Relaxed surfaces of CsAlTe2 (C2/c)

Miller indices refer to the conventional cell with roughly a = 12.0 Å, b = 12.0 Å, c = 17.7 Å, beta = 99.8°. A slab's termination, or an adsorbate's site, needn't be the most stable one. Unless it was free, the lattice is the bulk crystal's, which may come from another functional.

A (001) slab (8 Al, 8 Cs and 16 Te atoms), relaxed in r2SCAN+rVV10:
32
Lattice="8.4187 0 0 -0.0002 8.4187 0 0 0 31.3071" pbc="T T F"
Te 7.373 2.101 8.134
Te 7.37 6.31 8.203
Cs 3.157 6.31 8.767
Cs 3.156 2.101 8.851
Al 7.369 0.03 9.755
Al 7.369 4.171 9.755
Te 1.103 4.275 11.249
Te 5.213 4.273 11.245
Te 1.103 8.345 11.248
Te 5.213 8.347 11.244
Al 1.025 2.1 12.674
Al 5.291 2.1 12.674
Cs 3.164 6.31 13.837
Cs 7.362 6.311 13.772
Te 3.157 2.1 14.245
Te 7.368 2.099 14.3
Te 1.05 6.32 17.007
Te 5.261 6.318 17.062
Cs 1.057 2.108 17.535
Cs 5.254 2.109 17.47
Al 3.128 6.318 18.633
Al 7.393 6.318 18.634
Te 3.206 0.072 20.063
Te 7.315 0.074 20.059
Te 3.205 4.146 20.063
Te 7.315 4.144 20.058
Al 1.05 4.247 21.552
Al 1.05 8.389 21.552
Cs 5.262 2.109 22.54
Cs 5.263 6.318 22.456
Te 1.048 2.109 23.104
Te 1.045 6.318 23.173

A (110) slab (16 Al, 16 Cs and 32 Te atoms), relaxed in r2SCAN+rVV10:
64
Lattice="8.4187 0 0 -2.0955 17.7719 0 0 0 34.4355" pbc="T T F"
Te 0.092 5.716 8.269
Te 4.129 5.729 8.27
Al 6.317 4.614 8.855
Cs 2.111 2.774 9.948
Te 6.315 2.341 10.047
Al -0.003 6.741 10.674
Al 4.228 6.757 10.674
Te 2.104 8.287 11.032
Te 6.331 8.317 11.052
Cs 0.01 11.423 11.509
Cs 4.212 11.278 11.602
Cs 4.22 16.716 11.667
Te 0.008 17.001 11.683
Al 6.317 3.617 12.387
Te 0.093 4.991 12.609
Te 4.127 5 12.605
Te 2.161 13.855 13.433
Te 6.271 13.853 13.429
Al 0.006 15.389 13.637
Cs 2.111 2.093 14.214
Te 6.317 1.774 14.26
Cs 6.319 7.233 14.974
Cs 2.113 7.307 14.985
Te 0.004 10.53 15.271
Te 4.216 10.568 15.337
Al 2.085 12.166 15.438
Al 6.344 12.168 15.436
Cs 4.215 16.063 15.933
Te 0.003 16.57 16.012
Al 6.318 3.056 16.583
Te 0.078 4.481 16.659
Te 4.14 4.48 16.658
Te 2.183 13.292 17.777
Te 6.245 13.291 17.777
Al 0.005 14.716 17.853
Te 6.32 1.202 18.423
Cs 2.108 1.709 18.502
Al -0.021 5.604 18.999
Al 4.238 5.606 18.998
Te 2.107 7.204 19.098
Te 6.319 7.242 19.165
Cs 0.004 10.539 19.462
Cs 4.21 10.465 19.451
Cs 4.212 15.679 20.222
Te 0.006 15.998 20.175
Al 6.317 2.383 20.798
Te 0.052 3.919 21.006
Te 4.162 3.917 21.002
Te 2.196 12.771 21.831
Te 6.23 12.781 21.827
Al 0.006 14.155 22.049
Te 6.316 0.771 22.752
Cs 2.104 1.056 22.768
Cs 2.112 6.494 22.833
Cs 6.314 6.349 22.926
Te -0.008 9.455 23.383
Te 4.219 9.485 23.403
Al 2.095 11.014 23.761
Al 6.326 11.031 23.761
Te 0.008 15.431 24.389
Cs 4.212 14.997 24.487
Al 0.006 13.158 25.581
Te 2.194 12.043 26.166
Te 6.231 12.056 26.167

A (10-1) slab (16 Al, 16 Cs and 32 Te atoms), relaxed in r2SCAN+rVV10:
64
Lattice="11.9059 0 0 0 19.7841 0 0 0 27.1823" pbc="T T F"
Te 9.887 7.543 8.07
Te 7.972 17.435 8.07
Al 8.772 9.342 9.424
Al 9.087 19.234 9.424
Cs 7.189 5.338 9.511
Cs 10.67 15.23 9.511
Te 8.204 1.817 9.663
Te 9.655 11.709 9.663
Cs 2.623 1.688 9.767
Te 0.986 4.975 9.806
Cs 3.33 11.58 9.767
Te 4.967 14.867 9.806
Al 11.313 6.892 10.251
Al 6.546 16.784 10.251
Te 6.603 8.975 10.77
Te 11.256 18.867 10.77
Te 0.852 8.973 10.946
Te 5.101 18.865 10.946
Al 6.699 0.978 11.68
Al 11.16 10.87 11.68
Cs 3.632 6.635 12.071
Cs 2.321 16.527 12.071
Te 5.354 3.161 12.348
Te 9.659 6.286 12.284
Te 0.599 13.053 12.348
Te 8.199 16.178 12.284
Cs 11.225 2.761 12.425
Cs 6.634 12.653 12.425
Al 8.157 8.338 12.873
Al 9.702 18.23 12.873
Te 2.304 0.42 13.47
Te 3.649 10.312 13.47
Te 8.257 0.45 13.712
Te 9.602 10.342 13.712
Al 3.749 2.425 14.309
Al 2.204 12.317 14.309
Te 6.551 7.601 14.834
Cs 0.681 8.002 14.757
Te 11.307 17.493 14.834
Cs 5.272 17.894 14.757
Te 2.246 4.476 14.898
Te 3.707 14.368 14.898
Cs 8.274 4.127 15.112
Cs 9.585 14.019 15.112
Al 5.207 9.785 15.502
Al 0.746 19.677 15.502
Te 11.054 1.789 16.236
Te 6.805 11.682 16.236
Te 5.303 1.787 16.412
Te 0.65 11.679 16.412
Al 0.593 3.87 16.931
Al 5.36 13.762 16.931
Te 10.92 5.787 17.376
Cs 9.283 9.074 17.415
Te 6.939 15.68 17.376
Cs 8.576 18.966 17.415
Te 3.702 8.946 17.519
Te 2.251 18.838 17.519
Cs 4.717 5.425 17.671
Cs 1.236 15.317 17.671
Al 3.134 1.42 17.759
Al 2.819 11.313 17.759
Te 2.019 3.219 19.112
Te 3.934 13.111 19.112
